Relaxed surfaces of Co9Si4 (I4/mcm)

Miller indices refer to the conventional cell with roughly a = 7.6 Å, c = 11.3 Å. A slab's termination, or an adsorbate's site, needn't be the most stable one. Unless it was free, the lattice is the bulk crystal's, which may come from another functional.

A (001) slab (36 Co and 16 Si atoms, net moment 31.2 μB), relaxed in RPBE:
52
Lattice="7.6814 0 0 0 7.6814 0 0 0 24.0066" pbc="T T F"
Co 2.918 0.922 7.082
Co 6.759 2.918 7.082
Co 0.922 4.763 7.082
Co 4.763 6.759 7.082
Si 5.166 1.325 7.602
Si 1.325 2.516 7.602
Si 6.357 5.166 7.602
Si 2.516 6.357 7.602
Co 3.841 0 9.114
Co 1.512 0.535 9.079
Co 7.146 1.512 9.079
Co 3.305 2.329 9.079
Co 5.353 3.305 9.079
Co 0 3.841 9.114
Co 2.329 4.376 9.079
Co 4.376 5.353 9.079
Co 0.535 6.169 9.079
Co 6.169 7.146 9.079
Si 5.127 1.287 10.562
Si 1.287 2.554 10.562
Si 6.395 5.127 10.562
Si 2.554 6.395 10.562
Co 2.837 1.003 11.179
Co 6.678 2.837 11.179
Co 1.003 4.844 11.179
Co 4.844 6.678 11.179
Co 4.844 1.003 12.827
Co 1.003 2.837 12.827
Co 6.678 4.844 12.827
Co 2.837 6.678 12.827
Si 2.554 1.287 13.445
Si 6.395 2.554 13.445
Si 1.287 5.127 13.445
Si 5.127 6.395 13.445
Co 3.841 0 14.893
Co 6.169 0.535 14.928
Co 0.535 1.512 14.928
Co 4.376 2.329 14.928
Co 2.329 3.305 14.928
Co 0 3.841 14.893
Co 5.353 4.376 14.928
Co 3.305 5.353 14.928
Co 7.146 6.169 14.928
Co 1.512 7.146 14.928
Si 2.516 1.325 16.405
Si 6.357 2.516 16.405
Si 1.325 5.166 16.405
Si 5.166 6.357 16.405
Co 4.763 0.922 16.925
Co 0.922 2.918 16.925
Co 6.759 4.763 16.925
Co 2.918 6.759 16.925

A (001) slab with H added as an adsorbate (36 Co, 1 H and 16 Si atoms, net moment 31.1 μB), relaxed in RPBE with the first 26 atoms held:
53
Lattice="7.6814 0 0 0 7.6814 0 0 0 24.0066" pbc="T T F"
Co 2.918 0.922 5.832
Co 6.759 2.918 5.832
Co 0.922 4.763 5.832
Co 4.763 6.759 5.832
Si 5.166 1.325 6.352
Si 1.325 2.516 6.352
Si 6.357 5.166 6.352
Si 2.516 6.357 6.352
Co 1.512 0.535 7.829
Co 7.146 1.512 7.829
Co 3.305 2.329 7.829
Co 5.353 3.305 7.829
Co 2.329 4.376 7.829
Co 4.376 5.353 7.829
Co 0.535 6.169 7.829
Co 6.169 7.146 7.829
Co 3.841 0 7.864
Co 0 3.841 7.864
Si 5.127 1.287 9.312
Si 1.287 2.554 9.312
Si 6.395 5.127 9.312
Si 2.554 6.395 9.312
Co 2.837 1.003 9.929
Co 6.678 2.837 9.929
Co 1.003 4.844 9.929
Co 4.844 6.678 9.929
Co 4.841 1.001 11.579
Co 1.001 2.84 11.574
Co 6.68 4.842 11.574
Co 2.84 6.681 11.579
Si 2.549 1.292 12.193
Si 6.391 2.551 12.197
Si 1.29 5.131 12.197
Si 5.132 6.39 12.193
Co 3.841 0 13.628
Co 0 3.841 13.639
Co 6.155 0.535 13.698
Co 0.521 1.51 13.667
Co 4.376 2.314 13.698
Co 2.331 3.319 13.667
Co 5.351 4.362 13.667
Co 3.305 5.367 13.698
Co 7.16 6.171 13.667
Co 1.527 7.146 13.698
Si 2.509 1.332 15.091
Si 5.172 6.35 15.091
Si 6.339 2.498 15.156
Si 1.342 5.183 15.156
Co 4.724 0.883 15.735
Co 0.92 2.92 15.655
Co 6.761 4.761 15.655
Co 2.957 6.798 15.735
H 3.841 0 16.878

A (001) slab with H added as an adsorbate (36 Co, 1 H and 16 Si atoms, net moment 31 μB), relaxed in RPBE with the first 26 atoms held:
53
Lattice="7.6814 0 0 0 7.6814 0 0 0 24.0066" pbc="T T F"
Co 2.918 0.922 5.832
Co 6.759 2.918 5.832
Co 0.922 4.763 5.832
Co 4.763 6.759 5.832
Si 5.166 1.325 6.352
Si 1.325 2.516 6.352
Si 6.357 5.166 6.352
Si 2.516 6.357 6.352
Co 1.512 0.535 7.829
Co 7.146 1.512 7.829
Co 3.305 2.329 7.829
Co 5.353 3.305 7.829
Co 2.329 4.376 7.829
Co 4.376 5.353 7.829
Co 0.535 6.169 7.829
Co 6.169 7.146 7.829
Co 3.841 0 7.864
Co 0 3.841 7.864
Si 5.127 1.287 9.312
Si 1.287 2.554 9.312
Si 6.395 5.127 9.312
Si 2.554 6.395 9.312
Co 2.837 1.003 9.929
Co 6.678 2.837 9.929
Co 1.003 4.844 9.929
Co 4.844 6.678 9.929
Co 4.852 0.987 11.575
Co 0.987 2.829 11.575
Co 6.695 4.852 11.575
Co 2.829 6.695 11.575
Si 2.568 1.302 12.198
Si 6.379 2.568 12.198
Si 1.302 5.114 12.198
Si 5.114 6.379 12.198
Co 3.841 0 13.653
Co 6.173 0.532 13.683
Co 0.532 1.508 13.683
Co 4.398 2.292 13.677
Co 2.292 3.284 13.677
Co 0 3.841 13.653
Co 5.389 4.398 13.677
Co 3.284 5.389 13.677
Co 7.149 6.173 13.683
Co 1.508 7.149 13.683
H 3.841 3.841 14.195
Si 2.519 1.333 15.159
Si 6.348 2.519 15.159
Si 1.333 5.162 15.159
Si 5.162 6.348 15.159
Co 4.771 0.903 15.69
Co 0.903 2.91 15.69
Co 6.779 4.771 15.69
Co 2.91 6.779 15.69

A (001) slab with S added as an adsorbate (36 Co, 1 S and 16 Si atoms, net moment 31.3 μB), relaxed in RPBE with the first 26 atoms held:
53
Lattice="7.6814 0 0 0 7.6814 0 0 0 24.0066" pbc="T T F"
Co 2.918 0.922 5.832
Co 6.759 2.918 5.832
Co 0.922 4.763 5.832
Co 4.763 6.759 5.832
Si 5.166 1.325 6.352
Si 1.325 2.516 6.352
Si 6.357 5.166 6.352
Si 2.516 6.357 6.352
Co 1.512 0.535 7.829
Co 7.146 1.512 7.829
Co 3.305 2.329 7.829
Co 5.353 3.305 7.829
Co 2.329 4.376 7.829
Co 4.376 5.353 7.829
Co 0.535 6.169 7.829
Co 6.169 7.146 7.829
Co 3.841 0 7.864
Co 0 3.841 7.864
Si 5.127 1.287 9.312
Si 1.287 2.554 9.312
Si 6.395 5.127 9.312
Si 2.554 6.395 9.312
Co 2.837 1.003 9.929
Co 6.678 2.837 9.929
Co 1.003 4.844 9.929
Co 4.844 6.678 9.929
Co 4.845 1.005 11.575
Co 1.006 2.846 11.584
Co 6.687 4.847 11.584
Co 2.843 6.684 11.577
Si 2.556 1.291 12.197
Si 6.394 2.553 12.186
Si 1.293 5.134 12.197
Si 5.132 6.397 12.197
Co 3.846 0.006 13.647
Co 7.677 3.837 13.65
Co 6.175 0.525 13.68
Co 0.538 1.528 13.69
Co 4.365 2.335 13.68
Co 2.325 3.31 13.683
Co 5.368 4.379 13.69
Co 3.32 5.356 13.67
Co 7.15 6.167 13.683
Co 1.514 7.162 13.669
Si 6.341 2.502 15.081
Si 1.325 5.166 15.088
Si 2.501 1.338 15.153
Si 5.179 6.343 15.152
Co 4.748 0.908 15.662
Co 0.932 2.935 15.743
Co 6.775 4.774 15.743
Co 2.913 6.754 15.659
S 6.888 3.049 17.187
